Relaxed structures from a DFT study of interstitial H in amorphous Ga2O3

They can include metastable forms and reference structures, such as a clean host or a free molecule. Learned potentials proposed many of the starting structures, and made any amorphous part.

A periodic cell (Ga72HO108, charge +1), relaxed in r2SCAN:
181
Lattice="12.8193 0 0 0 12.8193 0 0 0 12.8193" pbc="T T T"
O 3.837 7.947 0.106
Ga 8.313 9.392 0.137
O 12.098 9.726 0.15
O 10.633 2.304 0.286
Ga 11.51 3.909 0.331
O 2.773 12.655 0.291
O 8.113 3.84 0.539
Ga 6.517 1.771 0.648
O 1.775 9.854 0.614
O 5.763 0.085 0.671
Ga 1.654 1.241 0.696
O 8.168 11.17 0.709
Ga 1.858 4.685 0.896
Ga 4.778 6.474 0.92
O 10.553 12.221 0.932
O 0.517 7.335 0.991
Ga 3.192 11.017 1.057
Ga 11.521 6.839 1.32
O 0.128 0.394 1.406
O 6.573 5.583 1.369
O 2.038 2.875 1.484
O 8.622 8.219 1.454
Ga 11.19 1.133 1.603
O 11.023 5.12 1.694
Ga 0.279 9.126 1.75
O 3.552 5.49 1.853
Ga 7.376 7.107 2.042
O 5.656 7.842 2.035
O 4.828 10.739 2.066
Ga 9.086 12.016 2.162
Ga 7.33 4.041 2.281
O 6.607 2.334 2.374
O 12.051 2.823 2.472
O 11.499 8.242 2.529
Ga 5.591 12.413 2.549
O 1.047 5.049 2.623
O 4.364 1.032 2.853
O 12.593 10.608 2.92
O 2.427 11.419 2.92
O 9.836 0.803 2.953
O 1.6 8.448 3.039
Ga 0.628 12.337 2.977
Ga 1.066 3.046 3.084
Ga 5.375 9.322 3.079
O 7.351 12.235 3.092
O 8.866 4.002 3.33
Ga 10.803 3.96 3.344
O 1.658 1.079 3.466
Ga 1.47 6.639 3.522
O 9.414 10.698 3.466
Ga 5.119 2.58 3.585
O 5.787 4.397 3.637
Ga 4.08 5.159 3.61
Ga 10.602 9.311 3.715
O 7.76 6.621 3.791
H 0.035 10.339 3.833
Ga 3.224 0.09 4.047
Ga 2.416 9.762 4.036
O 3.427 3.473 4.136
O 6.932 9.445 4.086
O 4.111 9.09 4.389
O 12.43 0.039 4.51
Ga 7.833 11.046 4.487
O 4.865 12.069 4.542
O 3.026 6.354 4.551
Ga 8.685 5.252 4.67
O 10.566 5.403 4.665
Ga 9.681 1.259 4.761
O 10.897 2.696 4.884
Ga 7.943 8.098 4.883
O 9.767 8.131 4.896
O 0.935 3.087 4.96
O 0.469 6.825 5.143
O 1.388 10.674 5.161
Ga 0.809 1.203 5.347
O 5.705 2.056 5.29
O 11.469 9.96 5.305
Ga 5.845 0.279 5.711
O 2.479 0.478 5.8
O 8.38 2.082 5.801
Ga 2.561 3.562 5.773
Ga 11.697 11.744 5.791
Ga 11.686 6.263 5.851
O 7.404 12.168 5.896
O 10.038 12.567 5.875
O 7.593 4.923 6.076
Ga 4.257 8.689 6.21
Ga 6.601 3.327 6.292
O 8.563 9.941 6.302
Ga 1.935 6.803 6.385
Ga 11.601 3.151 6.504
O 7.241 7.617 6.512
O 2.452 8.595 6.477
Ga 10.335 9.139 6.567
O 12.36 4.785 6.788
O 2.38 5.039 6.897
O 5.498 9.858 6.865
O 12.792 1.789 6.969
O 5.216 4.49 7.006
Ga 1.504 10.495 6.955
Ga 6.292 6.054 7.063
O 3.2 2.614 7.237
O 10.891 7.394 7.154
Ga 8.819 11.74 7.239
O 0.069 11.804 7.191
O 4.731 7.224 7.271
O 4.986 0.24 7.405
Ga 3.152 0.738 7.515
Ga 7.204 9.266 7.459
Ga 8.838 2.088 7.584
O 3.062 11.223 7.811
O 10.353 3.1 7.904
O 10.43 10.525 7.916
O 7.233 2.854 8.011
Ga 5.279 11.345 7.954
O 0.946 6.837 8.11
O 8.993 0.419 8.35
Ga 3.649 4.166 8.274
O 7.216 11.097 8.345
Ga 0.587 5.029 8.362
O 0.649 9.806 8.508
Ga 0.202 1.248 8.712
Ga 12.025 11.032 8.817
O 6.708 5.813 8.893
Ga 10.872 6.816 8.931
O 1.988 0.766 9.028
Ga 4.25 7.385 9.064
O 7.562 8.769 9.216
O 11.754 0.051 9.271
O 1.746 4.006 9.318
Ga 6.658 3.974 9.331
O 11.737 5.22 9.326
O 3.65 5.718 9.442
Ga 0.91 8.193 9.363
O 2.88 8.565 9.355
Ga 3.089 10.368 9.466
O 4.902 3.368 9.587
O 4.948 10.641 9.649
Ga 10.896 3.583 9.742
Ga 10.095 0.544 9.828
O 9.3 6.647 9.819
O 12.475 2.611 9.878
O 11.812 8.085 9.861
Ga 7.307 7.134 10.092
Ga 6.873 10.318 10.098
O 9.706 2.242 10.34
O 5.407 7.825 10.4
O 2.035 11.238 10.713
O 12.083 10.762 10.788
Ga 2.367 0.224 10.875
O 4.204 0.643 10.89
O 7.627 3.883 10.85
Ga 1.133 3.213 10.95
O 6.762 11.974 11.007
Ga 4.485 2.466 11.143
O 9.65 12.187 11.122
Ga 3.565 5.187 11.185
O 1.118 8.473 11.237
O 2.985 3.461 11.58
O 10.345 4.375 11.606
Ga 9.51 6.023 11.55
Ga 11.299 8.61 11.552
O 1.267 1.437 11.684
O 7.729 6.459 11.823
O 6.838 9.364 11.83
O 9.748 9.619 11.81
Ga 0.82 10.25 11.786
Ga 5.019 8.917 11.878
Ga 5.135 12.169 11.901
Ga 9.034 2.825 12.028
O 5.108 5.597 12.093
Ga 8.135 12.38 12.135
Ga 10.826 11.175 12.223
Ga 6.789 4.749 12.31
O 2.262 5.883 12.299
O 4.273 10.585 12.258
O 10.797 7.046 12.442
O 5.606 2.963 12.47
O 0.381 4.077 12.491
O 8.078 1.292 12.625
Ga 1.978 7.677 12.666

A periodic cell (Ga72HO108, charge +1), relaxed in HSE06:
181
Lattice="12.8193 0 0 0 12.8193 0 0 0 12.8193" pbc="T T T"
O 3.837 7.937 0.097
Ga 8.305 9.408 0.128
O 12.102 9.72 0.137
O 10.625 2.321 0.298
Ga 11.505 3.921 0.324
O 2.774 12.656 0.31
O 8.098 3.84 0.531
Ga 6.518 1.777 0.643
O 1.77 9.865 0.62
O 5.761 0.092 0.671
Ga 1.65 1.237 0.691
O 8.178 11.185 0.696
Ga 1.857 4.68 0.904
Ga 4.777 6.47 0.921
O 10.558 12.226 0.92
O 0.51 7.345 0.981
Ga 3.188 11.02 1.061
Ga 11.52 6.847 1.319
O 0.127 0.41 1.421
O 6.578 5.598 1.365
O 8.588 8.232 1.439
O 2.02 2.87 1.483
Ga 11.186 1.138 1.599
O 11.041 5.127 1.694
Ga 0.28 9.127 1.748
O 3.557 5.48 1.848
Ga 7.359 7.122 2.051
O 5.636 7.841 2.051
O 4.818 10.744 2.078
Ga 9.095 12.013 2.154
Ga 7.325 4.05 2.273
O 6.607 2.345 2.364
O 12.04 2.829 2.485
O 11.489 8.255 2.518
Ga 5.592 12.417 2.544
O 1.058 5.052 2.625
O 4.378 1.038 2.864
O 12.609 10.607 2.922
O 2.426 11.42 2.94
O 9.848 0.791 2.955
O 1.59 8.438 3.043
Ga 0.633 12.338 2.98
Ga 1.047 3.042 3.078
Ga 5.361 9.324 3.089
O 7.353 12.232 3.076
O 8.865 4.028 3.316
Ga 10.796 3.968 3.346
O 1.663 1.077 3.47
Ga 1.478 6.633 3.537
O 9.407 10.692 3.456
Ga 5.136 2.583 3.593
O 5.79 4.401 3.621
Ga 4.082 5.153 3.601
Ga 10.598 9.311 3.717
O 7.766 6.639 3.792
H 0.044 10.341 3.835
Ga 3.233 0.094 4.043
Ga 2.405 9.756 4.036
O 6.925 9.45 4.089
O 3.454 3.475 4.154
O 4.099 9.095 4.399
O 12.449 0.032 4.52
O 3.034 6.345 4.543
Ga 7.826 11.051 4.467
O 4.875 12.083 4.54
Ga 8.68 5.264 4.663
O 10.56 5.402 4.677
Ga 9.697 1.253 4.761
O 10.897 2.7 4.887
Ga 7.938 8.11 4.89
O 9.759 8.14 4.899
O 0.953 3.083 4.954
O 0.47 6.806 5.152
O 1.37 10.636 5.173
Ga 0.823 1.204 5.342
O 5.731 2.058 5.294
O 11.456 9.963 5.3
Ga 5.854 0.279 5.712
O 2.485 0.474 5.798
O 8.396 2.072 5.796
Ga 2.566 3.577 5.77
Ga 11.705 11.739 5.792
Ga 11.686 6.251 5.862
O 7.411 12.164 5.883
O 10.048 12.562 5.874
O 7.587 4.928 6.064
Ga 4.252 8.677 6.216
Ga 6.603 3.336 6.299
O 8.562 9.935 6.315
Ga 1.921 6.797 6.401
Ga 11.605 3.142 6.506
O 7.236 7.622 6.511
O 2.455 8.572 6.491
Ga 10.334 9.14 6.566
O 12.362 4.774 6.797
O 2.392 5.046 6.897
O 5.488 9.85 6.866
O 12.802 1.785 6.963
O 5.227 4.493 7.02
Ga 1.503 10.49 6.964
Ga 6.3 6.057 7.071
O 3.198 2.627 7.235
O 10.895 7.395 7.156
Ga 8.818 11.735 7.23
O 0.068 11.791 7.196
O 4.745 7.227 7.285
O 4.976 0.227 7.394
Ga 3.158 0.761 7.504
Ga 7.196 9.27 7.46
Ga 8.842 2.079 7.574
O 3.063 11.196 7.814
O 10.361 3.077 7.904
O 10.437 10.52 7.913
Ga 5.257 11.333 7.949
O 7.248 2.862 8.005
O 0.936 6.83 8.124
O 8.995 0.413 8.342
Ga 3.656 4.174 8.273
O 7.2 11.098 8.338
Ga 0.572 5.029 8.379
O 0.649 9.804 8.518
Ga 0.203 1.243 8.704
Ga 12.024 11.031 8.818
O 6.724 5.81 8.892
Ga 10.873 6.827 8.935
O 1.99 0.759 9.013
Ga 4.249 7.379 9.07
O 7.543 8.774 9.215
O 11.752 0.053 9.259
O 1.74 4.022 9.328
Ga 6.66 3.972 9.327
O 11.715 5.216 9.317
Ga 0.912 8.193 9.37
O 2.879 8.556 9.355
O 3.663 5.71 9.453
Ga 3.082 10.357 9.47
O 4.907 3.36 9.578
O 4.939 10.637 9.649
Ga 10.9 3.571 9.737
Ga 10.094 0.541 9.819
O 9.305 6.672 9.823
O 12.486 2.612 9.865
O 11.821 8.074 9.885
Ga 7.303 7.139 10.088
Ga 6.854 10.322 10.09
O 9.722 2.237 10.348
O 5.402 7.825 10.404
O 2.045 11.237 10.72
O 7.624 3.877 10.846
O 12.094 10.782 10.791
Ga 2.368 0.224 10.857
O 4.197 0.642 10.901
Ga 1.135 3.211 10.952
O 6.754 11.969 11.012
Ga 4.488 2.464 11.134
O 9.65 12.193 11.116
Ga 3.563 5.181 11.194
O 1.14 8.477 11.238
Ga 9.505 6.024 11.542
O 2.989 3.455 11.569
O 10.34 4.379 11.604
Ga 11.288 8.605 11.566
O 1.278 1.432 11.678
O 7.725 6.447 11.805
O 6.832 9.37 11.824
O 9.752 9.628 11.816
Ga 0.822 10.245 11.785
Ga 5.016 8.918 11.878
Ga 5.132 12.17 11.91
Ga 9.03 2.828 12.024
O 5.104 5.587 12.099
Ga 8.134 12.389 12.121
Ga 10.827 11.18 12.213
Ga 6.787 4.748 12.301
O 2.261 5.874 12.308
O 4.279 10.585 12.269
O 5.609 2.956 12.456
O 0.379 4.069 12.491
O 10.779 7.048 12.451
O 8.073 1.296 12.613
Ga 1.977 7.668 12.665

A periodic cell (Ga72HO108, charge -1), relaxed in r2SCAN:
181
Lattice="12.8193 0 0 0 12.8193 0 0 0 12.8193" pbc="T T T"
O 3.794 7.959 0.134
Ga 8.306 9.365 0.105
O 12.041 9.714 0.109
O 10.539 2.271 0.245
Ga 11.366 3.894 0.275
O 2.771 12.626 0.27
O 8.048 3.815 0.5
Ga 1.579 1.137 0.644
Ga 6.425 1.731 0.6
O 1.73 9.844 0.6
O 5.705 0.044 0.66
Ga 1.536 4.576 0.714
O 8.13 11.125 0.71
O 0.433 7.358 0.943
O 10.463 12.239 0.853
Ga 4.777 6.56 1
Ga 3.138 10.995 1.073
O 1.96 2.816 1.326
O 8.712 8.115 1.314
O 0.069 0.321 1.387
O 6.554 5.559 1.444
Ga 11.49 6.827 1.393
Ga 11.154 1.107 1.559
O 10.982 5.087 1.683
O 5.818 8.006 1.829
Ga 0.225 9.118 1.826
Ga 7.444 7.09 1.994
O 4.787 10.742 2.051
Ga 9.078 11.976 2.159
O 6.569 2.275 2.319
Ga 7.36 3.964 2.259
O 3.711 5.947 2.318
O 12.006 2.788 2.399
O 1.04 4.969 2.457
O 11.448 8.221 2.548
Ga 5.554 12.401 2.561
O 9.828 0.781 2.935
O 4.325 1.043 2.863
O 12.409 10.565 2.855
O 2.349 11.405 2.89
Ga 1.026 3.042 2.954
O 1.62 8.426 2.99
Ga 0.499 12.182 2.991
Ga 5.385 9.322 3.056
O 7.327 12.194 3.063
O 8.891 3.93 3.29
Ga 10.8 3.947 3.328
O 1.595 1.066 3.395
O 9.465 10.727 3.503
Ga 5.147 2.553 3.603
Ga 1.825 6.505 3.559
O 6.099 4.275 3.745
Ga 4.557 5.309 3.786
O 7.845 6.641 3.751
Ga 10.934 9.548 3.76
Ga 3.152 0.054 4.01
O 6.975 9.415 4.045
Ga 2.325 9.727 4.044
O 3.646 3.69 4.165
O 4.071 9.058 4.294
O 12.42 0.058 4.528
Ga 7.852 11.024 4.475
O 4.832 12.065 4.509
Ga 8.599 5.169 4.629
Ga 9.709 1.247 4.74
O 10.472 5.356 4.69
O 10.942 2.684 4.834
O 1.001 3.166 4.835
Ga 8.101 8.119 4.833
O 9.924 8.245 4.886
Ga 0.819 1.291 5.231
O 4.783 6.503 5.223
O 1.577 10.81 5.236
O 5.678 2.031 5.327
O 0.161 7.162 5.264
O 11.558 10.058 5.49
Ga 5.811 0.242 5.707
O 8.398 2.117 5.728
Ga 2.562 3.75 5.662
O 2.484 0.59 5.75
Ga 11.471 6.398 5.831
O 7.416 12.214 5.838
H 4.215 6.046 5.88
Ga 11.75 11.836 5.884
O 10.068 12.632 5.945
O 7.598 4.918 6.109
Ga 4.315 8.468 6.078
Ga 6.546 3.361 6.277
O 8.55 9.988 6.28
Ga 1.606 6.927 6.373
Ga 11.558 3.216 6.464
O 7.35 7.633 6.457
O 2.503 8.548 6.467
Ga 10.321 9.199 6.594
O 12.307 4.856 6.748
O 2.55 5.282 6.725
O 5.46 9.841 6.686
O 12.777 1.853 6.857
Ga 6.33 6.126 7.049
Ga 1.536 10.478 6.99
O 5.234 4.532 7.095
O 3.135 2.768 7.159
O 10.675 7.422 7.24
Ga 8.758 11.745 7.23
O 0.134 11.911 7.299
O 4.91 0.204 7.377
Ga 3.155 0.918 7.438
Ga 7.13 9.265 7.391
Ga 8.791 2.076 7.515
O 4.932 7.39 7.523
Ga 5.085 11.238 7.849
O 10.3 3.096 7.853
O 3.062 11.148 7.889
O 7.188 2.827 7.976
O 10.376 10.561 7.978
O 0.844 6.834 8.17
O 8.871 0.428 8.336
Ga 3.585 4.267 8.253
O 7.125 11.089 8.273
Ga 0.39 5.059 8.391
Ga 0.132 1.156 8.541
O 0.559 9.761 8.454
Ga 11.989 11.041 8.84
O 1.961 0.832 8.935
O 6.762 5.801 8.891
Ga 10.752 6.879 8.989
O 11.641 0.079 9.214
O 1.662 4.069 9.212
Ga 4.223 7.409 9.176
O 7.444 8.761 9.171
Ga 6.587 3.973 9.273
O 11.573 5.229 9.332
Ga 0.849 8.2 9.406
O 2.809 8.535 9.405
O 4.828 3.355 9.54
O 3.609 5.729 9.514
Ga 3.087 10.315 9.549
O 4.934 10.543 9.6
O 12.429 2.597 9.711
Ga 10.821 3.543 9.69
Ga 9.986 0.513 9.798
O 9.224 6.753 9.938
O 11.766 8.087 9.926
Ga 6.818 10.337 10.034
Ga 7.247 7.147 10.108
O 9.643 2.225 10.303
O 5.371 7.744 10.543
Ga 2.302 0.223 10.746
O 1.988 11.237 10.692
O 4.137 0.628 10.841
Ga 1.062 3.141 10.802
O 7.49 3.818 10.842
O 12.104 10.884 10.784
O 6.68 11.967 10.995
Ga 4.408 2.457 11.086
O 9.558 12.141 11.08
Ga 3.503 5.186 11.249
O 1.089 8.47 11.261
O 2.876 3.445 11.476
O 1.195 1.386 11.609
O 10.213 4.354 11.579
Ga 9.414 6.021 11.62
Ga 11.258 8.526 11.642
O 6.843 9.379 11.793
O 9.729 9.591 11.761
Ga 0.767 10.25 11.803
O 7.62 6.404 11.852
Ga 5.048 12.163 11.896
Ga 8.926 2.797 11.967
Ga 5.042 8.915 11.963
Ga 8.065 12.333 12.134
O 5.002 5.537 12.237
O 4.22 10.56 12.228
Ga 10.791 11.156 12.177
O 0.204 4.038 12.297
Ga 6.697 4.722 12.318
O 2.247 5.87 12.419
O 5.481 2.926 12.462
O 10.77 6.956 12.482
O 7.981 1.266 12.557
Ga 1.937 7.713 12.739

A periodic cell (Ga72HO108, charge -1), relaxed in HSE06:
181
Lattice="12.8193 0 0 0 12.8193 0 0 0 12.8193" pbc="T T T"
O 3.797 7.947 0.124
Ga 8.297 9.384 0.098
O 12.045 9.713 0.096
O 10.532 2.287 0.256
Ga 11.359 3.905 0.268
O 2.767 12.623 0.284
O 8.034 3.815 0.491
Ga 1.573 1.13 0.637
Ga 6.426 1.739 0.595
O 1.729 9.847 0.601
O 5.701 0.057 0.66
Ga 1.531 4.564 0.715
O 8.138 11.144 0.697
O 10.467 12.245 0.845
O 0.43 7.365 0.937
Ga 4.784 6.558 1.005
Ga 3.133 10.996 1.077
O 1.943 2.804 1.32
O 8.682 8.134 1.304
O 0.065 0.334 1.399
O 6.568 5.578 1.438
Ga 11.492 6.835 1.388
Ga 11.151 1.115 1.558
O 11.003 5.092 1.682
Ga 0.228 9.12 1.827
O 5.801 8.008 1.854
Ga 7.433 7.11 2.006
O 4.777 10.751 2.064
Ga 7.359 3.976 2.249
Ga 9.085 11.979 2.151
O 6.566 2.291 2.308
O 3.727 5.941 2.321
O 11.997 2.792 2.413
O 1.052 4.955 2.454
O 11.443 8.229 2.537
Ga 5.554 12.409 2.556
O 12.408 10.567 2.848
O 9.836 0.775 2.937
O 4.337 1.053 2.873
O 2.345 11.407 2.904
Ga 1.016 3.038 2.95
O 1.614 8.428 2.993
Ga 0.499 12.181 2.992
Ga 5.373 9.331 3.069
O 7.327 12.197 3.05
O 8.891 3.96 3.276
Ga 10.795 3.954 3.33
O 1.596 1.064 3.396
O 9.458 10.729 3.492
Ga 5.161 2.56 3.608
Ga 1.838 6.497 3.572
O 6.1 4.282 3.729
Ga 4.561 5.309 3.791
O 7.849 6.66 3.755
Ga 10.926 9.549 3.752
Ga 3.157 0.061 4.002
Ga 2.317 9.724 4.046
O 6.967 9.428 4.052
O 3.668 3.693 4.186
O 4.064 9.064 4.307
O 12.433 0.051 4.535
Ga 7.849 11.033 4.459
O 4.837 12.08 4.503
Ga 8.596 5.184 4.623
Ga 9.723 1.24 4.741
O 10.468 5.356 4.701
O 10.938 2.689 4.837
O 1.016 3.156 4.831
Ga 8.09 8.134 4.841
O 9.907 8.261 4.883
Ga 0.829 1.286 5.227
O 4.778 6.498 5.229
O 1.563 10.784 5.247
O 5.701 2.033 5.327
O 0.154 7.151 5.292
O 11.545 10.058 5.478
Ga 5.816 0.243 5.704
O 2.489 0.585 5.745
O 8.412 2.103 5.726
Ga 2.563 3.758 5.661
O 7.416 12.205 5.832
H 4.214 6.044 5.886
Ga 11.477 6.376 5.852
Ga 11.755 11.826 5.881
O 10.074 12.622 5.938
O 7.588 4.92 6.093
Ga 4.308 8.465 6.088
Ga 6.544 3.368 6.285
O 8.547 9.985 6.295
Ga 1.604 6.92 6.383
Ga 11.562 3.2 6.467
O 7.339 7.638 6.458
O 2.503 8.531 6.48
Ga 10.319 9.196 6.585
O 2.55 5.279 6.734
O 5.45 9.832 6.702
O 12.306 4.838 6.762
O 12.783 1.842 6.853
Ga 6.329 6.127 7.05
Ga 1.534 10.471 6.998
O 5.238 4.531 7.104
O 3.131 2.772 7.158
O 10.674 7.418 7.24
Ga 8.76 11.739 7.221
O 0.128 11.893 7.3
O 4.901 0.195 7.364
Ga 3.158 0.926 7.427
Ga 7.125 9.268 7.395
Ga 8.793 2.067 7.506
O 4.926 7.38 7.525
O 10.306 3.076 7.851
O 3.06 11.13 7.892
Ga 5.079 11.235 7.853
O 7.201 2.835 7.971
O 10.385 10.554 7.971
O 0.84 6.827 8.183
O 8.883 0.423 8.328
Ga 3.587 4.266 8.256
O 7.115 11.09 8.274
Ga 0.385 5.057 8.403
Ga 0.136 1.154 8.539
O 0.564 9.759 8.467
Ga 11.989 11.038 8.839
O 1.964 0.821 8.922
O 6.772 5.798 8.886
Ga 10.755 6.885 8.99
O 11.647 0.078 9.21
O 1.658 4.076 9.223
Ga 4.22 7.398 9.177
O 7.432 8.765 9.171
Ga 6.587 3.972 9.268
O 11.559 5.224 9.324
Ga 0.852 8.197 9.411
O 2.813 8.527 9.404
O 4.833 3.345 9.533
O 3.62 5.718 9.527
Ga 3.082 10.305 9.547
O 4.924 10.55 9.605
O 12.438 2.597 9.704
Ga 10.826 3.534 9.68
Ga 9.993 0.514 9.79
O 9.229 6.769 9.937
O 11.774 8.074 9.944
Ga 6.804 10.338 10.032
Ga 7.245 7.148 10.099
O 9.66 2.223 10.31
O 5.369 7.747 10.537
Ga 2.305 0.218 10.731
O 1.999 11.233 10.699
Ga 1.065 3.139 10.805
O 7.489 3.817 10.835
O 12.111 10.893 10.785
O 4.132 0.626 10.852
O 6.678 11.962 11.002
Ga 4.41 2.453 11.079
O 9.566 12.152 11.077
Ga 3.504 5.18 11.261
O 1.109 8.469 11.26
O 2.881 3.441 11.469
O 1.206 1.38 11.6
O 10.209 4.361 11.579
Ga 9.412 6.024 11.61
Ga 11.245 8.529 11.646
O 7.62 6.396 11.83
O 6.834 9.382 11.79
O 9.73 9.604 11.766
Ga 0.77 10.241 11.8
Ga 5.048 12.162 11.903
Ga 8.923 2.802 11.962
Ga 5.036 8.914 11.957
Ga 8.07 12.344 12.12
O 5.002 5.53 12.246
O 4.23 10.56 12.242
Ga 10.796 11.162 12.172
O 0.201 4.03 12.298
Ga 6.698 4.724 12.306
O 5.486 2.921 12.445
O 2.247 5.859 12.428
O 7.975 1.273 12.544
O 10.751 6.965 12.488
Ga 1.938 7.705 12.74

A periodic cell (Ga72HO108, charge -1), relaxed in r2SCAN:
181
Lattice="12.8193 0 0 0 12.8193 0 0 0 12.8193" pbc="T T T"
O 12.14 9.762 0.028
O 3.882 7.934 0.113
Ga 8.328 9.394 0.129
O 10.645 2.28 0.26
Ga 11.519 3.893 0.332
O 2.808 12.608 0.257
O 8.072 3.789 0.546
Ga 6.529 1.772 0.649
O 1.793 9.827 0.587
O 5.755 0.093 0.677
Ga 1.648 1.145 0.691
O 8.152 11.157 0.719
Ga 1.928 4.599 0.857
Ga 4.79 6.451 0.922
O 0.48 7.419 0.919
O 10.509 12.241 0.85
Ga 3.194 10.977 1.065
O 0.126 0.329 1.403
O 2.081 2.763 1.439
O 6.577 5.572 1.372
O 8.529 8.215 1.431
Ga 11.215 1.108 1.581
Ga 11.593 6.785 1.595
O 10.941 5.025 1.702
Ga 0.202 9.203 1.739
O 3.601 5.377 1.777
Ga 7.344 7.1 2.082
O 5.608 7.781 2.128
O 4.858 10.715 2.058
Ga 9.109 12.003 2.155
Ga 7.282 4.037 2.302
O 11.275 8.477 2.281
O 6.554 2.334 2.38
O 12.054 2.761 2.462
O 1.165 4.886 2.571
Ga 5.582 12.399 2.552
O 9.847 0.801 2.936
O 4.338 0.98 2.898
O 12.456 10.617 2.852
O 2.409 11.348 2.87
Ga 1.09 2.987 3.036
Ga 0.546 12.204 3.012
H 12.327 6.51 3.126
O 1.472 8.435 3.063
Ga 5.372 9.311 3.118
O 7.349 12.241 3.078
Ga 10.789 3.924 3.327
O 8.828 3.974 3.336
O 1.629 0.984 3.466
Ga 1.137 6.597 3.516
O 9.472 10.778 3.527
Ga 5.06 2.571 3.587
O 5.709 4.409 3.64
Ga 3.947 5.151 3.581
Ga 10.929 9.589 3.707
O 7.852 6.651 3.803
Ga 2.302 9.712 4.04
O 3.393 3.438 4.142
O 6.973 9.439 4.084
Ga 3.18 12.793 4.071
O 4.064 9.055 4.368
O 12.402 0.058 4.55
O 2.814 6.299 4.489
Ga 7.852 11.056 4.468
O 4.866 12.018 4.564
Ga 9.701 1.241 4.75
Ga 8.672 5.224 4.672
O 10.53 5.361 4.731
Ga 8.127 8.155 4.849
O 10.896 2.693 4.872
O 0.92 3.083 4.927
O 9.952 8.253 4.863
O 1.694 10.883 5.23
Ga 0.825 1.209 5.314
O 5.694 2.053 5.285
O 0.393 6.91 5.293
O 11.619 10.027 5.443
Ga 5.842 0.271 5.693
O 2.523 0.583 5.803
O 8.383 2.076 5.766
Ga 2.523 3.557 5.776
Ga 11.61 6.299 5.901
Ga 11.742 11.806 5.881
O 7.415 12.176 5.879
O 10.066 12.608 5.938
O 7.57 4.909 6.066
Ga 4.244 8.714 6.184
Ga 6.546 3.34 6.289
O 8.596 9.954 6.298
Ga 1.913 6.802 6.368
Ga 11.6 3.165 6.489
O 7.329 7.623 6.459
O 2.441 8.597 6.459
Ga 10.391 9.177 6.566
O 12.339 4.798 6.809
O 5.511 9.859 6.844
O 12.812 1.824 6.95
O 2.376 5.045 6.9
O 5.216 4.527 7.023
Ga 6.336 6.085 7.035
Ga 1.551 10.518 6.986
O 4.782 7.251 7.236
O 10.837 7.418 7.235
Ga 8.822 11.75 7.24
O 3.213 2.646 7.252
O 0.157 11.871 7.255
O 5.009 0.254 7.405
Ga 7.225 9.254 7.425
Ga 3.173 0.769 7.52
Ga 8.823 2.094 7.544
O 10.342 3.095 7.893
O 10.446 10.563 7.94
O 3.114 11.248 7.852
Ga 5.283 11.344 7.934
O 7.22 2.866 7.988
O 0.952 6.834 8.154
Ga 3.646 4.198 8.266
O 7.23 11.091 8.325
O 8.902 0.44 8.351
Ga 0.562 5.04 8.382
O 0.621 9.785 8.478
Ga 0.191 1.252 8.682
Ga 12.047 11.077 8.831
O 6.755 5.83 8.872
O 1.987 0.796 9.019
Ga 10.885 6.866 9.014
Ga 4.291 7.39 9.03
O 11.663 0.117 9.152
O 2.926 8.58 9.245
O 7.566 8.76 9.189
O 1.739 4.032 9.336
Ga 6.653 3.99 9.314
O 11.71 5.228 9.345
O 3.664 5.737 9.43
Ga 0.94 8.203 9.375
Ga 3.159 10.357 9.486
O 4.897 3.383 9.583
O 5.002 10.628 9.639
Ga 10.882 3.579 9.74
Ga 10.035 0.545 9.804
O 12.472 2.616 9.863
O 9.326 6.7 9.925
O 11.854 8.077 10.004
Ga 7.342 7.137 10.105
Ga 6.901 10.323 10.08
O 9.691 2.242 10.34
O 5.423 7.81 10.393
O 2.101 11.24 10.69
Ga 2.384 0.226 10.842
O 7.608 3.864 10.838
O 12.196 10.98 10.759
O 4.221 0.652 10.876
Ga 1.127 3.194 10.947
O 6.768 11.968 11.02
Ga 4.48 2.481 11.139
O 9.624 12.135 11.063
Ga 3.548 5.219 11.178
O 1.279 8.517 11.192
O 2.982 3.48 11.582
O 10.329 4.357 11.612
O 1.277 1.412 11.669
Ga 9.511 6.019 11.652
Ga 11.29 8.469 11.73
Ga 0.854 10.259 11.739
O 7.709 6.425 11.838
O 6.873 9.347 11.792
O 9.785 9.585 11.818
Ga 5.053 8.902 11.874
Ga 5.134 12.171 11.913
Ga 9.043 2.812 12.039
O 5.109 5.586 12.076
Ga 8.157 12.36 12.143
O 4.305 10.564 12.249
Ga 10.871 11.171 12.154
Ga 6.776 4.722 12.302
O 2.255 5.901 12.301
O 5.597 2.953 12.472
O 0.39 4.044 12.485
O 8.08 1.274 12.616
O 10.793 6.948 12.619
Ga 1.991 7.711 12.706
